Relaxed structures from a DFT study of C2H2 adsorbed on hydroxylated anatase TiO2(001), with 4.7 terminal OH per nm²

They can include metastable forms and reference structures, such as a clean host or a free molecule. Learned potentials proposed many of the starting structures, and made any amorphous part.

A slab (C2H14O78Ti36), relaxed in r2SCAN+rVV10 with the first 63 atoms held:
130
Lattice="11.3252 0 0 0 11.3252 0 0 0 33" pbc="T T F"
H 8.209 0.358 5
H 1.219 0.565 5.51
H 5.074 3.08 5.616
O 7.602 0.597 5.709
H 11.316 2.146 5.725
O 0.296 0.587 5.818
O 3.492 0.589 5.821
H 3.692 1.567 5.768
H 7.426 2.144 5.76
O 11.254 3.138 5.788
O 4.137 3.077 5.883
O 7.269 3.125 5.881
O 0.017 5.879 6.621
O 3.733 5.895 6.627
O 7.56 5.909 6.598
O 11.28 9.149 6.622
O 3.805 9.166 6.598
O 7.571 9.197 6.658
Ti 11.31 4.165 7.205
Ti 3.755 10.856 7.22
Ti 7.536 10.867 7.233
Ti 3.772 4.221 7.28
Ti 7.527 4.213 7.252
Ti 11.322 10.812 7.269
Ti -0.001 7.499 7.414
Ti 3.772 7.538 7.405
Ti 7.549 7.511 7.417
O 9.453 11.131 7.65
O 5.666 11.151 7.643
O 1.909 3.917 7.657
O 9.411 4.004 7.693
O 5.644 4.198 7.778
O 5.663 7.532 7.775
O 9.434 7.519 7.785
O 1.884 7.566 7.78
O 1.871 10.9 7.752
O 3.765 3.738 9.233
O 7.541 3.722 9.218
O 11.323 3.737 9.187
O 7.551 11.246 9.197
O 11.315 11.25 9.237
O 3.781 11.277 9.204
O 3.774 7.502 9.328
O 7.546 7.479 9.333
O 11.324 7.494 9.337
Ti 1.874 3.714 9.639
Ti 9.431 3.734 9.633
Ti 5.655 11.305 9.639
Ti 9.438 11.298 9.65
Ti 5.659 3.75 9.663
Ti 1.887 7.501 9.727
Ti 5.658 7.518 9.728
Ti 9.437 7.51 9.728
Ti 1.89 11.271 9.658
O 1.877 1.839 10.058
O 5.665 1.846 10.059
O 9.434 1.844 10.06
O 1.883 5.615 10.093
O 5.657 5.631 10.125
O 9.435 5.617 10.103
O 1.894 9.389 10.119
O 5.66 9.404 10.093
O 9.427 9.398 10.096
O 5.645 11.285 11.601
O 9.436 11.296 11.637
O 1.868 3.722 11.672
O 5.669 3.722 11.694
O 9.432 3.725 11.68
O 1.887 7.511 11.672
O 5.66 7.516 11.7
O 9.429 7.509 11.687
O 1.886 11.295 11.655
Ti 1.884 9.413 12.04
Ti 5.655 9.408 12.031
Ti 9.429 9.415 12.029
Ti 5.651 1.826 12.077
Ti 1.884 1.86 12.105
Ti 9.431 1.865 12.098
Ti 1.881 5.611 12.098
Ti 5.669 5.587 12.126
Ti 9.436 5.602 12.127
O 3.769 9.416 12.437
O 7.542 9.416 12.425
O 11.32 9.393 12.426
O 7.55 1.817 12.509
O 11.314 1.812 12.549
O 3.763 1.851 12.529
O 3.779 5.615 12.533
O 11.324 5.602 12.542
O 7.543 5.619 12.578
O 5.663 1.386 13.959
O 1.896 6.026 13.995
O 1.878 9.421 13.993
O 9.431 9.417 13.973
O 5.659 9.463 13.982
O 1.884 1.691 14.086
O 9.41 1.696 14.095
O 5.636 5.783 14.119
O 9.454 5.878 14.069
Ti 7.543 9.401 14.348
Ti 11.316 9.411 14.343
Ti 3.771 9.429 14.357
Ti 0.001 1.433 14.518
Ti 3.789 1.408 14.505
Ti 7.535 1.377 14.47
Ti 0.013 6.104 14.514
Ti 3.773 6.097 14.485
Ti 7.56 6.055 14.558
O 3.804 7.774 15.119
O 7.531 7.768 15.131
O 7.593 11.045 15.146
O 11.292 11.088 15.113
O 11.306 7.801 15.153
O 3.729 11.054 15.166
O 4.109 2.501 15.871
O 7.124 2.521 15.851
O 3.43 4.971 15.909
O 0.234 5.053 15.921
O 11.319 2.516 15.994
H 3.868 3.471 15.953
H 7.47 4.043 15.99
H 0.157 4.053 15.972
O 7.628 5.031 15.994
H 6.178 2.505 16.098
H 2.502 4.986 16.202
H 10.731 2.388 16.764
H 9.042 4.182 17.728
C 9.355 3.276 18.199
C 9.702 2.246 18.71
H 10 1.34 19.181

A slab (C2H14O78Ti36), relaxed in r2SCAN+rVV10 with the first 63 atoms held:
130
Lattice="11.3252 0 0 0 11.3252 0 0 0 33" pbc="T T F"
H 8.209 0.358 5
H 1.219 0.565 5.51
H 5.074 3.08 5.616
O 7.602 0.597 5.709
H 11.316 2.146 5.725
O 0.296 0.587 5.818
O 3.492 0.589 5.821
H 3.692 1.567 5.768
H 7.426 2.144 5.76
O 11.254 3.138 5.788
O 4.137 3.077 5.883
O 7.269 3.125 5.881
O 0.017 5.879 6.621
O 3.733 5.895 6.627
O 7.56 5.909 6.598
O 11.28 9.149 6.622
O 3.805 9.166 6.598
O 7.571 9.197 6.658
Ti 11.31 4.165 7.205
Ti 3.755 10.856 7.22
Ti 7.536 10.867 7.233
Ti 3.772 4.221 7.28
Ti 7.527 4.213 7.252
Ti 11.322 10.812 7.269
Ti -0.001 7.499 7.414
Ti 3.772 7.538 7.405
Ti 7.549 7.511 7.417
O 9.453 11.131 7.65
O 5.666 11.151 7.643
O 1.909 3.917 7.657
O 9.411 4.004 7.693
O 5.644 4.198 7.778
O 5.663 7.532 7.775
O 9.434 7.519 7.785
O 1.884 7.566 7.78
O 1.871 10.9 7.752
O 3.765 3.738 9.233
O 7.541 3.722 9.218
O 11.323 3.737 9.187
O 7.551 11.246 9.197
O 11.315 11.25 9.237
O 3.781 11.277 9.204
O 3.774 7.502 9.328
O 7.546 7.479 9.333
O 11.324 7.494 9.337
Ti 1.874 3.714 9.639
Ti 9.431 3.734 9.633
Ti 5.655 11.305 9.639
Ti 9.438 11.298 9.65
Ti 5.659 3.75 9.663
Ti 1.887 7.501 9.727
Ti 5.658 7.518 9.728
Ti 9.437 7.51 9.728
Ti 1.89 11.271 9.658
O 1.877 1.839 10.058
O 5.665 1.846 10.059
O 9.434 1.844 10.06
O 1.883 5.615 10.093
O 5.657 5.631 10.125
O 9.435 5.617 10.103
O 1.894 9.389 10.119
O 5.66 9.404 10.093
O 9.427 9.398 10.096
O 5.646 11.285 11.602
O 9.438 11.296 11.637
O 1.869 3.722 11.672
O 5.669 3.722 11.694
O 9.433 3.725 11.681
O 1.887 7.511 11.672
O 5.661 7.516 11.7
O 9.429 7.509 11.687
O 1.886 11.295 11.655
Ti 1.885 9.413 12.04
Ti 5.656 9.408 12.031
Ti 9.43 9.415 12.029
Ti 5.652 1.826 12.078
Ti 1.884 1.859 12.106
Ti 9.432 1.865 12.098
Ti 1.882 5.611 12.098
Ti 5.67 5.587 12.126
Ti 9.437 5.602 12.127
O 3.77 9.414 12.436
O 7.543 9.415 12.424
O 11.321 9.392 12.426
O 3.763 1.85 12.53
O 7.551 1.816 12.509
O 11.314 1.812 12.55
O 0 5.603 12.542
O 3.78 5.615 12.532
O 7.544 5.619 12.578
O 5.664 1.394 13.962
O 1.897 6.026 13.995
O 1.879 9.425 13.993
O 9.432 9.422 13.973
O 5.66 9.467 13.982
O 1.884 1.693 14.087
O 9.41 1.697 14.095
O 5.638 5.784 14.119
O 9.454 5.878 14.068
Ti 7.544 9.404 14.347
Ti 11.317 9.414 14.343
Ti 3.771 9.431 14.357
Ti 0.001 1.435 14.52
Ti 3.789 1.41 14.508
Ti 7.536 1.38 14.471
Ti 0.013 6.106 14.513
Ti 3.774 6.098 14.485
Ti 7.561 6.057 14.557
O 3.805 7.776 15.118
O 7.532 7.77 15.129
O 7.592 11.048 15.146
O 11.293 11.091 15.113
O 11.306 7.804 15.152
O 3.73 11.056 15.166
O 4.103 2.501 15.876
O 7.137 2.525 15.855
O 3.435 4.974 15.911
O 0.232 5.056 15.92
O 11.316 2.519 15.995
H 3.868 3.473 15.956
H 7.484 4.05 15.995
H 0.156 4.057 15.971
O 7.632 5.038 15.998
H 6.192 2.51 16.104
H 2.51 4.993 16.209
H 10.732 2.406 16.77
H 9.062 4.288 17.703
C 9.408 3.417 18.218
C 9.79 2.428 18.781
H 10.12 1.559 19.3

A slab (C2H14O78Ti36), relaxed in r2SCAN+rVV10 with the first 63 atoms held:
130
Lattice="11.3252 0 0 0 11.3252 0 0 0 33" pbc="T T F"
H 8.209 0.358 5
H 1.219 0.565 5.51
H 5.074 3.08 5.616
O 7.602 0.597 5.709
H 11.316 2.146 5.725
O 0.296 0.587 5.818
O 3.492 0.589 5.821
H 3.692 1.567 5.768
H 7.426 2.144 5.76
O 11.254 3.138 5.788
O 4.137 3.077 5.883
O 7.269 3.125 5.881
O 0.017 5.879 6.621
O 3.733 5.895 6.627
O 7.56 5.909 6.598
O 11.28 9.149 6.622
O 3.805 9.166 6.598
O 7.571 9.197 6.658
Ti 11.31 4.165 7.205
Ti 3.755 10.856 7.22
Ti 7.536 10.867 7.233
Ti 3.772 4.221 7.28
Ti 7.527 4.213 7.252
Ti 11.322 10.812 7.269
Ti -0.001 7.499 7.414
Ti 3.772 7.538 7.405
Ti 7.549 7.511 7.417
O 9.453 11.131 7.65
O 5.666 11.151 7.643
O 1.909 3.917 7.657
O 9.411 4.004 7.693
O 5.644 4.198 7.778
O 5.663 7.532 7.775
O 9.434 7.519 7.785
O 1.884 7.566 7.78
O 1.871 10.9 7.752
O 3.765 3.738 9.233
O 7.541 3.722 9.218
O 11.323 3.737 9.187
O 7.551 11.246 9.197
O 11.315 11.25 9.237
O 3.781 11.277 9.204
O 3.774 7.502 9.328
O 7.546 7.479 9.333
O 11.324 7.494 9.337
Ti 1.874 3.714 9.639
Ti 9.431 3.734 9.633
Ti 5.655 11.305 9.639
Ti 9.438 11.298 9.65
Ti 5.659 3.75 9.663
Ti 1.887 7.501 9.727
Ti 5.658 7.518 9.728
Ti 9.437 7.51 9.728
Ti 1.89 11.271 9.658
O 1.877 1.839 10.058
O 5.665 1.846 10.059
O 9.434 1.844 10.06
O 1.883 5.615 10.093
O 5.657 5.631 10.125
O 9.435 5.617 10.103
O 1.894 9.389 10.119
O 5.66 9.404 10.093
O 9.427 9.398 10.096
O 5.644 11.285 11.601
O 9.437 11.296 11.637
O 1.868 3.722 11.672
O 5.668 3.722 11.694
O 9.432 3.725 11.68
O 1.887 7.512 11.672
O 5.66 7.516 11.7
O 9.429 7.509 11.687
O 1.885 11.295 11.655
Ti 1.884 9.413 12.04
Ti 5.655 9.408 12.031
Ti 9.429 9.415 12.029
Ti 5.651 1.826 12.077
Ti 1.883 1.86 12.106
Ti 9.431 1.865 12.098
Ti 1.881 5.611 12.098
Ti 5.669 5.587 12.126
Ti 9.436 5.602 12.127
O 3.769 9.415 12.437
O 7.542 9.416 12.424
O 11.32 9.392 12.426
O 7.55 1.817 12.509
O 3.762 1.851 12.53
O 3.78 5.616 12.532
O 11.324 5.603 12.541
O 11.313 1.813 12.55
O 7.543 5.619 12.578
O 5.663 1.388 13.959
O 1.897 6.025 13.995
O 1.878 9.424 13.993
O 9.431 9.42 13.973
O 5.659 9.466 13.982
O 1.883 1.693 14.088
O 9.409 1.696 14.095
O 5.637 5.781 14.12
O 9.454 5.877 14.068
Ti 7.543 9.403 14.348
Ti 11.316 9.413 14.343
Ti 3.77 9.43 14.357
Ti 0.001 1.434 14.52
Ti 3.788 1.408 14.506
Ti 7.535 1.379 14.47
Ti 0.013 6.105 14.513
Ti 3.774 6.096 14.485
Ti 7.56 6.056 14.558
O 3.805 7.774 15.118
O 7.531 7.769 15.13
O 7.593 11.047 15.146
O 11.293 11.09 15.113
O 11.306 7.802 15.152
O 3.728 11.055 15.167
O 7.128 2.526 15.848
O 4.108 2.502 15.871
O 3.433 4.971 15.911
O 0.233 5.054 15.92
O 11.313 2.517 15.997
H 3.869 3.473 15.954
H 7.48 4.049 15.992
H 0.153 4.055 15.973
O 7.632 5.037 15.999
H 6.181 2.514 16.091
H 2.506 4.991 16.207
H 10.728 2.396 16.769
H 9.034 4.235 17.73
C 9.377 3.351 18.223
C 9.754 2.346 18.761
H 10.081 1.463 19.257

A slab (C2H14O78Ti36), relaxed in r2SCAN+rVV10 with the first 63 atoms held:
130
Lattice="11.3252 0 0 0 11.3252 0 0 0 33" pbc="T T F"
H 8.209 0.358 5
H 1.219 0.565 5.51
H 5.074 3.08 5.616
O 7.602 0.597 5.709
H 11.316 2.146 5.725
O 0.296 0.587 5.818
O 3.492 0.589 5.821
H 3.692 1.567 5.768
H 7.426 2.144 5.76
O 11.254 3.138 5.788
O 4.137 3.077 5.883
O 7.269 3.125 5.881
O 0.017 5.879 6.621
O 3.733 5.895 6.627
O 7.56 5.909 6.598
O 11.28 9.149 6.622
O 3.805 9.166 6.598
O 7.571 9.197 6.658
Ti 11.31 4.165 7.205
Ti 3.755 10.856 7.22
Ti 7.536 10.867 7.233
Ti 3.772 4.221 7.28
Ti 7.527 4.213 7.252
Ti 11.322 10.812 7.269
Ti -0.001 7.499 7.414
Ti 3.772 7.538 7.405
Ti 7.549 7.511 7.417
O 9.453 11.131 7.65
O 5.666 11.151 7.643
O 1.909 3.917 7.657
O 9.411 4.004 7.693
O 5.644 4.198 7.778
O 5.663 7.532 7.775
O 9.434 7.519 7.785
O 1.884 7.566 7.78
O 1.871 10.9 7.752
O 3.765 3.738 9.233
O 7.541 3.722 9.218
O 11.323 3.737 9.187
O 7.551 11.246 9.197
O 11.315 11.25 9.237
O 3.781 11.277 9.204
O 3.774 7.502 9.328
O 7.546 7.479 9.333
O 11.324 7.494 9.337
Ti 1.874 3.714 9.639
Ti 9.431 3.734 9.633
Ti 5.655 11.305 9.639
Ti 9.438 11.298 9.65
Ti 5.659 3.75 9.663
Ti 1.887 7.501 9.727
Ti 5.658 7.518 9.728
Ti 9.437 7.51 9.728
Ti 1.89 11.271 9.658
O 1.877 1.839 10.058
O 5.665 1.846 10.059
O 9.434 1.844 10.06
O 1.883 5.615 10.093
O 5.657 5.631 10.125
O 9.435 5.617 10.103
O 1.894 9.389 10.119
O 5.66 9.404 10.093
O 9.427 9.398 10.096
O 5.645 11.285 11.601
O 9.437 11.296 11.637
O 1.869 3.722 11.672
O 5.669 3.722 11.694
O 9.432 3.725 11.681
O 1.887 7.512 11.672
O 5.66 7.516 11.7
O 9.429 7.509 11.687
O 1.885 11.295 11.655
Ti 1.884 9.413 12.04
Ti 5.656 9.408 12.031
Ti 9.429 9.415 12.029
Ti 5.651 1.826 12.077
Ti 1.883 1.859 12.105
Ti 9.431 1.865 12.098
Ti 1.881 5.611 12.098
Ti 5.669 5.587 12.126
Ti 9.436 5.602 12.127
O 3.769 9.415 12.437
O 7.542 9.415 12.424
O 11.32 9.392 12.426
O 7.55 1.817 12.509
O 11.313 1.812 12.55
O 3.762 1.851 12.53
O -0.001 5.603 12.541
O 3.78 5.616 12.532
O 7.543 5.619 12.578
O 5.663 1.388 13.96
O 1.897 6.025 13.995
O 1.878 9.423 13.993
O 9.431 9.42 13.973
O 5.659 9.466 13.982
O 1.883 1.692 14.087
O 9.409 1.695 14.095
O 5.637 5.782 14.12
O 9.454 5.877 14.068
Ti 7.543 9.402 14.348
Ti 11.316 9.412 14.343
Ti 3.771 9.43 14.357
Ti 0.001 1.434 14.519
Ti 3.788 1.408 14.506
Ti 7.535 1.378 14.47
Ti 0.013 6.105 14.513
Ti 3.774 6.096 14.485
Ti 7.56 6.056 14.558
O 3.805 7.774 15.118
O 7.531 7.769 15.13
O 7.592 11.046 15.147
O 11.293 11.089 15.113
O 11.306 7.802 15.152
O 3.729 11.054 15.167
O 4.106 2.501 15.872
O 7.13 2.524 15.85
O 3.434 4.972 15.911
O 0.232 5.054 15.919
O 11.315 2.517 15.996
H 3.869 3.472 15.954
H 7.479 4.047 15.991
H 0.154 4.055 15.972
O 7.631 5.035 15.997
H 6.183 2.511 16.095
H 2.508 4.99 16.208
H 10.729 2.397 16.768
H 9.029 4.233 17.714
C 9.376 3.354 18.213
C 9.762 2.356 18.758
H 10.094 1.479 19.262

A slab (C2H14O78Ti36), relaxed in r2SCAN+rVV10 with the first 63 atoms held:
130
Lattice="11.3252 0 0 0 11.3252 0 0 0 33" pbc="T T F"
H 8.209 0.358 5
H 1.219 0.565 5.51
H 5.074 3.08 5.616
O 7.602 0.597 5.709
H 11.316 2.146 5.725
O 0.296 0.587 5.818
O 3.492 0.589 5.821
H 3.692 1.567 5.768
H 7.426 2.144 5.76
O 11.254 3.138 5.788
O 4.137 3.077 5.883
O 7.269 3.125 5.881
O 0.017 5.879 6.621
O 3.733 5.895 6.627
O 7.56 5.909 6.598
O 11.28 9.149 6.622
O 3.805 9.166 6.598
O 7.571 9.197 6.658
Ti 11.31 4.165 7.205
Ti 3.755 10.856 7.22
Ti 7.536 10.867 7.233
Ti 3.772 4.221 7.28
Ti 7.527 4.213 7.252
Ti 11.322 10.812 7.269
Ti -0.001 7.499 7.414
Ti 3.772 7.538 7.405
Ti 7.549 7.511 7.417
O 9.453 11.131 7.65
O 5.666 11.151 7.643
O 1.909 3.917 7.657
O 9.411 4.004 7.693
O 5.644 4.198 7.778
O 5.663 7.532 7.775
O 9.434 7.519 7.785
O 1.884 7.566 7.78
O 1.871 10.9 7.752
O 3.765 3.738 9.233
O 7.541 3.722 9.218
O 11.323 3.737 9.187
O 7.551 11.246 9.197
O 11.315 11.25 9.237
O 3.781 11.277 9.204
O 3.774 7.502 9.328
O 7.546 7.479 9.333
O 11.324 7.494 9.337
Ti 1.874 3.714 9.639
Ti 9.431 3.734 9.633
Ti 5.655 11.305 9.639
Ti 9.438 11.298 9.65
Ti 5.659 3.75 9.663
Ti 1.887 7.501 9.727
Ti 5.658 7.518 9.728
Ti 9.437 7.51 9.728
Ti 1.89 11.271 9.658
O 1.877 1.839 10.058
O 5.665 1.846 10.059
O 9.434 1.844 10.06
O 1.883 5.615 10.093
O 5.657 5.631 10.125
O 9.435 5.617 10.103
O 1.894 9.389 10.119
O 5.66 9.404 10.093
O 9.427 9.398 10.096
O 5.636 11.295 11.62
O 9.423 11.302 11.649
O 1.846 3.719 11.672
O 5.659 3.72 11.697
O 9.458 3.727 11.68
O 1.898 7.497 11.706
O 5.649 7.513 11.712
O 9.422 7.512 11.693
O 1.929 11.298 11.665
Ti 1.924 1.851 12.049
Ti 9.427 1.864 12.032
Ti 1.905 9.405 12.014
Ti 5.653 9.413 12.004
Ti 9.433 9.412 11.999
Ti 5.635 1.83 12.054
Ti 1.873 5.601 12.077
Ti 5.645 5.596 12.078
Ti 9.427 5.612 12.069
O 0.003 9.414 12.399
O 3.781 9.408 12.437
O 7.542 9.421 12.416
O 0.001 1.715 12.516
O 7.573 1.794 12.511
O 7.53 5.634 12.546
O 11.316 5.657 12.531
O 3.755 1.848 12.565
O 3.76 5.624 12.566
O 5.685 1.52 13.996
O 1.885 9.436 13.999
O 9.441 9.411 13.984
O 5.667 9.487 14.01
O 1.846 5.752 14.139
O 9.43 5.839 14.072
O 1.868 1.834 14.183
O 9.442 1.918 14.168
O 5.658 5.711 14.161
Ti 0.002 9.423 14.269
Ti 3.777 9.425 14.323
Ti 7.548 9.424 14.287
Ti 0.028 1.446 14.37
Ti 7.563 1.45 14.403
Ti 11.301 6.094 14.442
Ti 3.805 1.448 14.528
Ti 3.774 6.043 14.474
Ti 7.528 6.057 14.45
O 3.777 7.737 15.048
O 7.53 7.74 15.029
O 0.016 7.763 15.047
O 7.648 11.134 15.028
O 11.312 11.135 15.001
O 3.726 11.093 15.112
H 10.48 3.239 15.893
O 4.201 2.438 15.996
O 7.044 2.575 15.973
H 4.075 3.434 16.011
H 7.332 3.581 16.029
O 3.66 4.926 15.966
O 7.754 4.933 15.974
H 6.064 2.523 16.109
O 11.148 2.558 16.125
O 11.063 5.088 16.062
H 2.734 4.744 16.184
H 8.634 5.047 16.358
C 0.755 3.231 16.917
C 0.659 4.562 16.881
H 1.415 2.602 17.49
H 1.24 5.224 17.519
